Relaxed structures from a DFT study of an O vacancy near the interface of amorphous Al2O3 on ZnO(11-20)

They can include metastable forms and reference structures, such as a clean host or a free molecule. Learned potentials proposed many of the starting structures, and made any amorphous part.

A reaction's end (Al50H2O138Zn64, charge +2), relaxed in r2SCAN:
254
Lattice="11.2082 0 0 0 10.4233 0 0 0 24.4161" pbc="T T T"
Zn 7.533 2.704 0.263
O 3.929 7.171 0.53
O 9.684 1.748 0.58
Zn 3.826 5.172 0.632
O 7.571 10.065 0.603
Zn 9.563 10.212 0.591
O 7.557 4.616 0.7
Zn 1.869 2.63 0.804
O 1.868 4.624 0.764
Zn 1.978 7.919 0.784
O 1.991 9.824 0.787
O 3.784 2.087 0.858
O 9.473 7.287 0.851
Zn 7.639 7.953 0.854
Zn 3.735 0.079 0.953
Zn 9.31 5.26 0.952
O 6.728 2.096 2.187
Zn 6.732 0.142 2.31
Zn 10.347 2.533 2.252
O 4.735 4.661 2.296
Zn 6.645 5.214 2.256
Zn 4.826 7.812 2.27
O 4.882 9.803 2.341
O 10.387 9.778 2.34
Zn 1.035 10.407 2.344
O 1.037 1.972 2.393
Zn 4.887 2.696 2.403
O 10.411 4.53 2.381
O 1.125 7.189 2.446
O 6.683 7.21 2.378
Zn 10.479 7.824 2.449
Zn 1.04 5.237 2.477
Zn 7.62 2.64 3.844
O 9.476 1.974 3.928
O 7.59 4.61 3.932
O 3.916 7.216 3.93
O 7.62 9.797 3.898
O 3.909 1.976 3.951
Zn 2.032 2.581 3.978
O 2.031 4.561 4.016
Zn 3.88 5.24 3.963
Zn 9.465 5.182 4.001
O 9.493 7.162 4.027
Zn 2.05 7.846 4.035
Zn 7.625 7.813 3.984
O 2.035 9.816 3.977
Zn 3.909 10.414 3.957
Zn 9.484 10.419 3.951
O 6.714 1.975 5.502
Zn 10.437 2.582 5.526
Zn 6.712 10.417 5.521
O 1.097 1.964 5.605
Zn 4.848 2.603 5.556
O 4.826 4.583 5.576
O 10.438 4.561 5.606
Zn 1.096 5.192 5.623
Zn 6.697 5.205 5.557
O 1.111 7.17 5.646
O 6.711 7.181 5.625
Zn 4.846 7.806 5.566
Zn 10.446 7.793 5.621
O 4.85 9.78 5.564
O 10.439 9.771 5.564
Zn 1.093 10.41 5.582
Zn 7.665 2.576 7.099
O 7.66 9.764 7.133
O 9.529 1.946 7.178
O 3.915 1.958 7.175
Zn 2.049 2.58 7.201
O 2.045 4.559 7.243
O 7.648 4.554 7.18
Zn 3.909 5.194 7.195
Zn 9.515 5.179 7.218
O 3.93 7.171 7.218
Zn 2.057 7.795 7.244
Zn 7.662 7.792 7.221
O 2.043 9.77 7.196
Zn 3.906 10.401 7.158
Zn 9.523 10.387 7.183
O 9.529 7.155 7.272
O 6.74 1.943 8.746
Zn 6.72 10.385 8.725
Zn 4.878 2.587 8.752
Zn 10.483 2.578 8.755
O 4.852 4.566 8.837
Zn 1.118 5.169 8.848
Zn 6.723 5.174 8.774
Zn 4.895 7.786 8.811
O 10.463 9.736 8.808
O 4.862 9.757 8.767
Zn 1.109 10.4 8.794
O 1.138 1.959 8.861
O 10.451 4.557 8.863
O 1.148 7.148 8.908
O 6.768 7.145 8.899
Zn 10.485 7.763 8.857
Zn 7.707 2.552 10.3
O 7.696 9.712 10.302
Zn 3.903 10.397 10.342
O 9.566 1.927 10.4
O 3.978 1.958 10.383
O 7.666 4.532 10.417
Zn 3.902 5.181 10.427
Zn 2.166 7.784 10.446
O 2.049 9.742 10.386
Zn 9.541 10.368 10.41
Zn 2.116 2.567 10.451
O 2.031 4.561 10.5
Zn 9.547 5.119 10.494
O 4.029 7.153 10.486
Zn 7.725 7.759 10.48
O 9.6 7.112 10.585
O 4.894 9.762 11.933
Zn 6.759 10.255 11.928
O 6.762 1.869 11.964
Zn 10.642 2.356 11.953
Zn 4.842 2.53 12.042
Zn 6.709 5.173 11.963
Zn 10.628 7.879 12.019
O 10.442 4.351 12.128
O 4.848 4.552 12.116
Zn 4.947 7.775 12.138
O 10.496 9.832 12.072
Zn 1.23 10.325 12.094
O 1.316 1.865 12.152
Zn 1.148 5.118 12.168
O 1.246 7.172 12.226
O 6.878 7.1 12.326
O 7.922 9.407 13.205
O 2.62 9.455 13.209
O 3.729 1.649 13.389
O 9.274 1.567 13.399
Al 7.661 2.306 13.409
O 7.676 4.096 13.368
O 3.758 6.825 13.443
O 2.403 4.237 13.459
H 8.909 6.063 13.504
Al 4.12 10.348 13.522
Al 3.975 5.062 13.636
Al 2.281 7.799 13.583
Al 7.984 7.674 13.693
Al 2.164 2.418 13.793
Al 9.861 4.737 13.777
Al 9.55 9.994 13.757
O 9.844 8.078 14.013
H 7.489 4.46 14.255
O 0.168 5.593 14.336
O 0.509 2.904 14.363
O 5.418 9.896 14.532
O 11.05 0.202 14.57
O 6.731 1.863 14.805
Al 10.377 1.892 14.841
O 4.916 4.221 14.88
Al 10.991 7.157 15.038
O 1.24 8.147 15.043
O 9.456 3.67 15.124
Al 6.8 0.094 15.337
Al 1.316 4.399 15.261
O 7.517 7.251 15.367
O 8.599 10.28 15.483
O 2.388 0.42 15.662
O 2.761 5.565 15.728
Al 0.979 9.873 15.695
O 2.491 3.005 15.755
Al 6.076 3.081 15.934
Al 3.761 4.147 16.295
O 6.889 4.745 16.294
O 4.935 7.68 16.318
Al 6.182 6.405 16.474
O 10.162 1.769 16.601
O 10.235 6.741 16.555
Al 10.065 3.522 16.796
O 0.36 4.453 16.808
Al 8.635 7.403 16.761
Al 3.133 1.489 16.856
O 4.607 2.658 16.932
Al 3.439 6.759 16.997
O 6.36 10.353 17.042
Al 9.451 0.106 17.077
O 11.113 9.702 17.175
O 7.206 2.534 17.301
O 4.635 5.397 17.451
Al 5.016 9.11 17.609
O 1.743 6.863 17.729
O 3.901 0.04 17.821
O 8.774 8.822 17.777
Al 7.458 4.189 17.876
O 7.305 6.794 17.88
Al 0.223 5.938 17.97
O 9.189 4.354 18.105
Al 6.996 1.092 18.267
O 2.152 1.617 18.431
O 3.918 7.866 18.45
O 8.684 0.717 18.617
O 2.821 4.182 18.827
Al 11.096 9.017 18.845
Al 4.544 4.507 19.043
Al 7.577 8.239 18.974
Al 1.35 3.07 19.128
O 10.663 7.279 19.095
Al 2.823 0.15 19.202
O 6.296 4.127 19.204
Al 2.384 7.673 19.179
O 6.115 9.187 19.187
O 0.385 4.741 19.342
O 1.629 9.249 19.298
O 10.887 2.386 19.369
Al 9.98 3.945 19.745
O 6.28 1.465 19.942
Al 9.696 1.254 20.084
O 10.392 9.936 20.186
O 8.641 2.777 20.267
O 2.175 6.637 20.496
O 8.147 7.738 20.531
Al 5.686 10.285 20.529
Al 6.976 3.112 20.56
Al 2.384 4.826 20.715
Al 9.798 6.956 20.656
O 3.889 10.323 20.67
O 4.233 4.747 20.777
O 1.811 3.074 20.875
O 9.485 5.224 20.899
O 6.88 4.393 21.797
O 11.04 7.629 21.76
O 6.644 9.653 21.867
O 1.375 0.188 22.028
O 10.134 1.18 21.956
Al 10.879 9.933 21.959
Al 5.299 5.091 22.136
Al 1.657 1.992 22.213
O 5.455 6.851 22.162
Al 1.601 7.098 22.168
Al 7.1 7.784 22.167
O 1.862 5.279 22.391
Al 3.119 10.122 22.37
Al 8.664 4.941 22.521
O 2.926 8.281 22.538
O 3.301 1.589 22.734
O 8.487 6.785 22.791
O 8.766 3.283 23.082
Al 10.115 2.272 23.363
Al 4.57 7.93 23.43
O 10.165 9.222 23.437
O 0.669 2.802 23.485
O 4.625 4.176 23.511
O 6.128 1.578 23.627
O 10.299 5.306 23.596
Al 10.226 7.363 23.567
O 4.513 9.815 23.582
Al 6.361 10.168 23.636
Al 4.559 2.4 23.689
Al 0.843 5.06 23.78
O 6.386 8.247 23.841
O 0.866 6.982 23.922

A reaction's end (Al50H2O138Zn64, charge +2), relaxed in r2SCAN:
254
Lattice="11.2082 0 0 0 10.4233 0 0 0 24.4161" pbc="T T T"
Zn 7.528 2.712 0.263
O 3.926 7.177 0.532
O 9.689 1.752 0.581
Zn 3.822 5.178 0.632
O 7.569 10.074 0.601
Zn 9.562 10.219 0.595
O 7.555 4.631 0.68
Zn 1.871 2.636 0.808
O 1.866 4.627 0.761
Zn 1.974 7.922 0.783
O 1.99 9.827 0.788
O 3.785 2.092 0.862
O 9.471 7.295 0.856
Zn 7.638 7.963 0.852
Zn 3.733 0.085 0.958
Zn 9.309 5.268 0.962
O 6.733 2.102 2.183
Zn 6.647 5.22 2.245
Zn 6.734 0.147 2.31
Zn 10.351 2.534 2.253
O 4.739 4.664 2.29
Zn 4.827 7.817 2.269
O 4.885 9.807 2.342
O 10.389 9.782 2.341
Zn 1.038 10.409 2.348
O 1.041 1.974 2.394
Zn 4.891 2.699 2.405
O 10.414 4.531 2.38
O 1.126 7.191 2.446
O 6.684 7.215 2.374
Zn 1.042 5.24 2.475
Zn 10.482 7.828 2.451
Zn 7.625 2.64 3.844
O 9.481 1.973 3.927
O 7.594 4.611 3.917
O 3.92 7.216 3.928
O 7.623 9.799 3.897
O 3.916 1.976 3.953
Zn 2.039 2.579 3.978
O 2.038 4.559 4.008
Zn 3.886 5.24 3.959
Zn 9.469 5.181 4.001
O 9.495 7.161 4.025
Zn 2.055 7.846 4.034
Zn 7.628 7.814 3.98
O 2.041 9.815 3.978
Zn 3.916 10.414 3.961
Zn 9.488 10.419 3.954
O 6.723 1.972 5.502
Zn 10.447 2.577 5.521
Zn 6.706 5.202 5.546
Zn 6.719 10.415 5.524
O 1.106 1.958 5.605
Zn 4.857 2.601 5.559
O 4.835 4.58 5.565
O 10.448 4.555 5.598
Zn 1.105 5.186 5.618
O 1.117 7.165 5.643
O 6.716 7.178 5.62
Zn 4.852 7.802 5.564
Zn 10.452 7.787 5.617
O 4.856 9.777 5.567
O 10.447 9.765 5.563
Zn 1.101 10.404 5.585
Zn 7.676 2.57 7.101
O 7.668 9.759 7.134
O 9.54 1.934 7.17
O 3.929 1.951 7.179
Zn 2.062 2.57 7.2
O 2.06 4.548 7.228
O 7.664 4.548 7.158
Zn 3.921 5.186 7.187
Zn 9.531 5.166 7.217
O 3.936 7.165 7.215
Zn 2.063 7.785 7.241
Zn 7.671 7.787 7.214
O 2.051 9.761 7.2
Zn 3.914 10.395 7.162
Zn 9.533 10.377 7.183
O 9.536 7.144 7.264
Zn 10.501 2.561 8.742
Zn 6.731 10.375 8.729
O 6.764 1.93 8.752
Zn 4.902 2.573 8.755
O 10.484 4.536 8.848
O 4.876 4.552 8.813
Zn 1.15 5.15 8.846
Zn 6.738 5.183 8.75
Zn 4.899 7.786 8.804
O 10.471 9.714 8.809
O 4.868 9.757 8.775
Zn 1.117 10.38 8.802
O 1.156 1.94 8.862
O 1.159 7.131 8.905
O 6.769 7.154 8.89
Zn 10.493 7.737 8.852
Zn 7.718 2.592 10.303
O 7.693 9.687 10.319
O 4.013 1.945 10.397
O 9.569 1.902 10.381
Zn 2.151 2.555 10.438
O 7.675 4.564 10.366
Zn 3.984 5.162 10.429
Zn 2.177 7.759 10.442
O 2.054 9.719 10.399
Zn 9.538 10.346 10.399
Zn 3.905 10.386 10.352
O 2.11 4.545 10.471
Zn 9.57 5.067 10.491
O 4.047 7.14 10.485
Zn 7.73 7.729 10.478
O 9.59 7.071 10.558
Zn 10.674 2.329 11.902
O 4.895 9.74 11.946
Zn 6.732 10.338 11.884
O 6.788 1.912 11.973
Zn 10.597 7.815 12.008
O 1.337 1.834 12.134
Zn 4.87 2.526 12.064
O 10.568 4.343 12.079
O 4.946 4.557 12.128
Zn 1.194 5.104 12.124
Zn 6.874 5.098 12.079
Zn 4.952 7.75 12.132
O 10.485 9.775 12.077
Zn 1.232 10.29 12.11
O 1.236 7.146 12.215
O 6.92 7.093 12.401
O 8.167 4.084 13.128
O 2.619 9.427 13.237
O 7.874 9.556 13.24
O 9.34 1.533 13.386
O 3.727 1.634 13.39
Al 7.765 2.406 13.38
O 2.427 4.232 13.432
O 3.749 6.811 13.436
Al 4.12 10.332 13.536
Al 4.006 5.054 13.603
Al 2.257 7.768 13.576
Al 9.54 10.069 13.697
Al 2.165 2.43 13.757
Al 9.883 4.388 13.772
Al 7.799 7.881 13.761
O 9.668 7.83 13.895
O 0.481 2.885 14.325
O 0.055 5.481 14.348
O 5.438 9.925 14.543
O 11.057 0.121 14.565
H 8.864 5.863 14.62
O 6.779 1.938 14.754
Al 10.404 1.812 14.909
O 4.92 4.256 14.882
H 8.481 5.29 14.915
Al 10.893 7.065 14.991
O 1.14 8.074 14.987
O 9.473 3.448 15.234
Al 6.823 0.173 15.319
Al 1.283 4.375 15.283
O 7.43 7.393 15.425
O 8.629 10.313 15.494
O 2.376 0.343 15.707
O 2.475 2.975 15.722
Al 0.967 9.792 15.711
O 2.71 5.541 15.752
Al 6.112 3.144 15.893
Al 3.748 4.133 16.276
O 6.9 4.801 16.324
O 4.878 7.689 16.306
Al 6.135 6.429 16.509
O 10.19 6.748 16.56
O 10.31 1.659 16.685
Al 3.135 1.466 16.845
O 0.351 4.417 16.847
Al 8.599 7.431 16.793
O 4.618 2.655 16.884
Al 10.099 3.401 16.904
Al 3.407 6.752 17.003
O 6.364 10.38 17.024
Al 9.465 0.066 17.113
O 11.111 9.615 17.185
O 7.219 2.557 17.283
O 4.621 5.403 17.443
Al 5.01 9.123 17.596
O 1.721 6.877 17.744
O 3.914 0.055 17.84
O 8.755 8.839 17.81
Al 7.467 4.202 17.883
O 7.271 6.824 17.909
Al 0.201 5.936 17.983
O 9.199 4.343 18.131
Al 6.989 1.115 18.253
O 2.15 1.619 18.423
O 3.92 7.865 18.454
O 8.676 0.736 18.623
O 2.818 4.182 18.813
Al 11.107 8.996 18.867
Al 4.539 4.514 19.039
Al 7.555 8.26 19
Al 1.353 3.072 19.118
O 10.639 7.269 19.111
Al 2.822 0.162 19.209
O 6.294 4.136 19.204
Al 2.392 7.681 19.19
O 6.101 9.214 19.182
O 10.875 2.407 19.346
O 1.635 9.254 19.318
O 0.395 4.754 19.375
Al 9.98 3.961 19.776
O 6.275 1.484 19.936
Al 9.693 1.263 20.082
O 10.393 9.944 20.185
O 8.643 2.785 20.287
O 2.173 6.646 20.503
O 8.132 7.752 20.549
Al 5.679 10.308 20.529
Al 6.975 3.123 20.564
Al 2.36 4.832 20.706
Al 9.779 6.963 20.677
O 3.884 10.34 20.679
O 4.218 4.756 20.771
O 1.807 3.068 20.866
O 9.472 5.233 20.921
O 6.869 4.402 21.802
O 11.034 7.64 21.764
O 6.633 9.666 21.867
O 1.371 0.195 22.035
O 10.14 1.191 21.952
Al 10.877 9.94 21.962
Al 5.284 5.099 22.131
Al 1.651 2 22.215
O 5.447 6.859 22.165
Al 1.595 7.101 22.173
Al 7.09 7.794 22.175
O 1.843 5.278 22.384
Al 3.112 10.13 22.377
Al 8.648 4.947 22.544
O 2.919 8.287 22.544
O 3.292 1.598 22.742
O 8.482 6.797 22.799
O 8.757 3.283 23.084
Al 10.111 2.279 23.363
Al 4.563 7.939 23.433
O 10.162 9.231 23.44
O 0.664 2.82 23.482
O 4.614 4.184 23.508
O 6.121 1.587 23.627
O 10.289 5.31 23.603
Al 10.224 7.371 23.574
O 4.507 9.823 23.586
Al 6.355 10.178 23.636
Al 4.553 2.408 23.691
Al 0.833 5.051 23.777
O 6.379 8.258 23.844
O 0.861 6.982 23.925

A reaction's end (Al50H2O138Zn64, charge +2), relaxed in r2SCAN:
254
Lattice="11.2082 0 0 0 10.4233 0 0 0 24.4161" pbc="T T T"
Zn 7.523 2.706 0.26
O 3.919 7.169 0.526
O 9.67 1.752 0.584
Zn 3.81 5.171 0.628
O 7.556 10.069 0.601
Zn 9.549 10.217 0.597
O 7.546 4.629 0.668
Zn 1.859 2.627 0.804
O 1.853 4.62 0.761
Zn 1.969 7.918 0.782
Zn 7.628 7.96 0.85
O 1.981 9.823 0.789
O 3.775 2.088 0.86
O 9.459 7.289 0.852
Zn 3.724 0.082 0.952
Zn 9.299 5.263 0.963
O 6.724 2.102 2.183
Zn 6.637 5.216 2.236
Zn 6.723 0.147 2.31
Zn 10.339 2.532 2.256
O 4.728 4.662 2.285
Zn 4.817 7.814 2.26
O 4.875 9.805 2.336
O 10.376 9.781 2.344
Zn 1.025 10.407 2.346
O 1.028 1.971 2.393
Zn 4.881 2.697 2.401
O 10.402 4.529 2.382
O 1.112 7.189 2.442
O 6.672 7.211 2.369
Zn 10.469 7.827 2.446
Zn 1.03 5.237 2.475
Zn 7.614 2.64 3.846
O 3.903 1.977 3.948
O 9.471 1.975 3.934
O 7.581 4.612 3.911
O 3.901 7.215 3.912
O 7.611 9.801 3.897
Zn 2.025 2.58 3.978
O 2.022 4.56 4.011
Zn 3.87 5.239 3.951
Zn 9.455 5.181 4.003
O 9.48 7.161 4.018
Zn 2.039 7.847 4.029
Zn 7.615 7.816 3.974
O 2.026 9.816 3.978
Zn 3.9 10.416 3.95
Zn 9.476 10.421 3.957
O 6.713 1.976 5.507
Zn 10.433 2.58 5.533
Zn 6.689 5.205 5.539
Zn 4.834 7.806 5.541
Zn 6.707 10.419 5.526
O 1.094 1.963 5.607
Zn 4.846 2.602 5.551
O 4.819 4.581 5.558
O 10.431 4.558 5.601
Zn 1.088 5.189 5.621
O 1.096 7.168 5.636
O 6.697 7.181 5.609
Zn 10.434 7.794 5.607
O 4.845 9.78 5.552
O 10.431 9.772 5.571
Zn 1.086 10.41 5.585
Zn 7.664 2.575 7.11
O 7.656 9.767 7.138
Zn 3.9 10.4 7.143
O 9.532 1.946 7.19
O 3.917 1.955 7.171
Zn 2.049 2.579 7.203
O 2.037 4.557 7.24
O 7.642 4.553 7.152
Zn 3.901 5.188 7.177
Zn 9.509 5.169 7.219
O 9.508 7.149 7.246
O 3.909 7.165 7.181
Zn 2.04 7.791 7.232
Zn 7.647 7.796 7.201
O 2.036 9.767 7.2
Zn 9.519 10.39 7.192
Zn 4.898 2.578 8.741
Zn 6.721 5.182 8.75
O 4.868 9.753 8.741
Zn 6.73 10.38 8.747
O 6.759 1.936 8.765
Zn 10.489 2.574 8.771
O 4.855 4.555 8.803
Zn 4.889 7.783 8.757
Zn 10.453 7.763 8.821
O 10.457 9.737 8.824
Zn 1.104 10.399 8.8
O 1.147 1.955 8.866
O 10.453 4.552 8.857
Zn 1.118 5.159 8.856
O 1.111 7.144 8.888
O 6.757 7.157 8.881
Zn 7.726 2.56 10.327
O 7.707 9.717 10.329
Zn 3.907 10.407 10.303
O 9.599 1.939 10.437
O 3.993 1.96 10.378
O 7.668 4.539 10.35
Zn 3.919 5.132 10.409
O 3.967 7.111 10.384
Zn 2.139 7.775 10.409
O 2.057 9.733 10.39
Zn 9.553 10.385 10.438
Zn 2.128 2.572 10.453
O 2.036 4.561 10.506
Zn 9.549 5.089 10.504
Zn 7.714 7.761 10.467
O 9.58 7.1 10.558
Zn 10.728 7.895 11.851
O 4.924 9.754 11.868
O 6.809 1.858 12.007
Zn 10.672 2.403 11.998
Zn 4.89 2.494 12.035
Zn 6.787 5.063 12.014
Zn 4.816 7.767 11.998
Zn 6.812 10.262 11.991
O 10.493 4.413 12.143
O 4.883 4.51 12.094
O 10.55 9.8 12.082
Zn 1.28 10.33 12.117
O 1.354 1.86 12.157
Zn 1.157 5.111 12.203
O 1.279 7.175 12.247
O 6.656 7.05 12.255
O 8.083 9.221 13.114
O 8.011 4.14 13.187
O 2.689 9.444 13.223
O 9.311 1.516 13.411
O 3.785 1.621 13.406
Al 7.759 2.43 13.409
H 8.865 6.396 13.424
O 3.775 6.802 13.418
O 2.433 4.221 13.458
Al 4.209 10.326 13.475
Al 4.01 5.043 13.59
Al 2.326 7.794 13.603
Al 7.48 7.687 13.675
Al 2.212 2.403 13.8
Al 9.667 4.716 13.753
H 9.574 7.388 13.838
Al 9.607 9.965 13.766
O 10.164 8.113 14.207
O 0.556 2.849 14.376
O 0.098 5.551 14.388
O 5.64 9.871 14.355
O 11.1 0.175 14.592
O 6.77 1.952 14.785
Al 10.403 1.873 14.857
O 4.931 4.288 14.893
O 9.501 3.619 15.155
Al 0.001 7.075 15.242
O 1.417 8.12 15.152
Al 6.838 0.207 15.345
Al 1.279 4.347 15.281
O 7.456 7.259 15.377
O 8.606 10.278 15.447
O 2.447 0.416 15.69
Al 1.037 9.873 15.729
O 2.519 3.001 15.76
O 2.704 5.566 15.754
Al 6.122 3.17 15.918
Al 3.759 4.177 16.288
O 4.905 7.708 16.308
O 6.882 4.782 16.389
Al 6.126 6.401 16.545
O 10.184 1.726 16.622
O 10.231 6.693 16.632
Al 8.621 7.385 16.747
Al 10.062 3.48 16.832
Al 3.163 1.52 16.873
O 4.64 2.707 16.933
O 0.372 4.4 16.873
Al 3.386 6.786 16.985
O 6.335 10.389 17.009
Al 9.459 0.08 17.07
O 11.13 9.666 17.178
O 7.235 2.535 17.299
O 4.606 5.441 17.464
Al 5.005 9.126 17.612
O 8.779 8.823 17.741
O 1.698 6.862 17.756
O 3.926 0.078 17.854
Al 7.47 4.17 17.921
O 7.286 6.841 17.894
Al 0.194 5.907 18.04
O 9.203 4.351 18.139
Al 6.984 1.101 18.266
O 2.143 1.617 18.426
O 3.884 7.896 18.434
O 8.668 0.694 18.616
O 2.804 4.178 18.817
Al 11.091 9.001 18.858
Al 4.527 4.501 19.039
Al 7.587 8.275 18.966
Al 1.34 3.061 19.123
O 10.642 7.272 19.137
Al 2.815 0.159 19.21
O 6.281 4.122 19.222
Al 2.369 7.681 19.192
O 6.118 9.219 19.166
O 1.62 9.258 19.311
O 10.871 2.383 19.369
O 0.392 4.736 19.418
Al 9.971 3.936 19.783
O 6.266 1.472 19.944
Al 9.682 1.243 20.081
O 10.379 9.93 20.187
O 8.623 2.766 20.271
O 2.172 6.643 20.505
O 8.129 7.761 20.53
Al 5.671 10.294 20.526
Al 6.96 3.108 20.579
Al 2.347 4.822 20.703
Al 9.763 6.958 20.692
O 3.877 10.322 20.678
O 4.207 4.749 20.771
O 1.812 3.052 20.869
O 9.456 5.221 20.917
O 6.859 4.392 21.811
O 11.027 7.638 21.774
O 6.626 9.659 21.863
O 1.362 0.182 22.033
O 10.122 1.173 21.955
Al 10.868 9.925 21.963
Al 5.274 5.093 22.128
Al 1.644 1.986 22.215
O 5.441 6.854 22.157
Al 1.587 7.094 22.174
Al 7.084 7.792 22.16
O 1.827 5.271 22.382
Al 3.105 10.119 22.377
Al 8.64 4.94 22.544
O 2.911 8.279 22.546
O 3.286 1.583 22.743
O 8.485 6.798 22.776
O 8.752 3.272 23.074
Al 10.102 2.265 23.363
Al 4.559 7.93 23.428
O 10.155 9.227 23.448
O 0.654 2.799 23.483
O 4.601 4.178 23.505
O 6.113 1.582 23.622
O 10.277 5.304 23.604
Al 10.218 7.369 23.576
O 4.502 9.813 23.585
Al 6.347 10.171 23.633
Al 4.544 2.402 23.688
Al 0.822 5.052 23.779
O 6.377 8.249 23.835
O 0.854 6.975 23.928
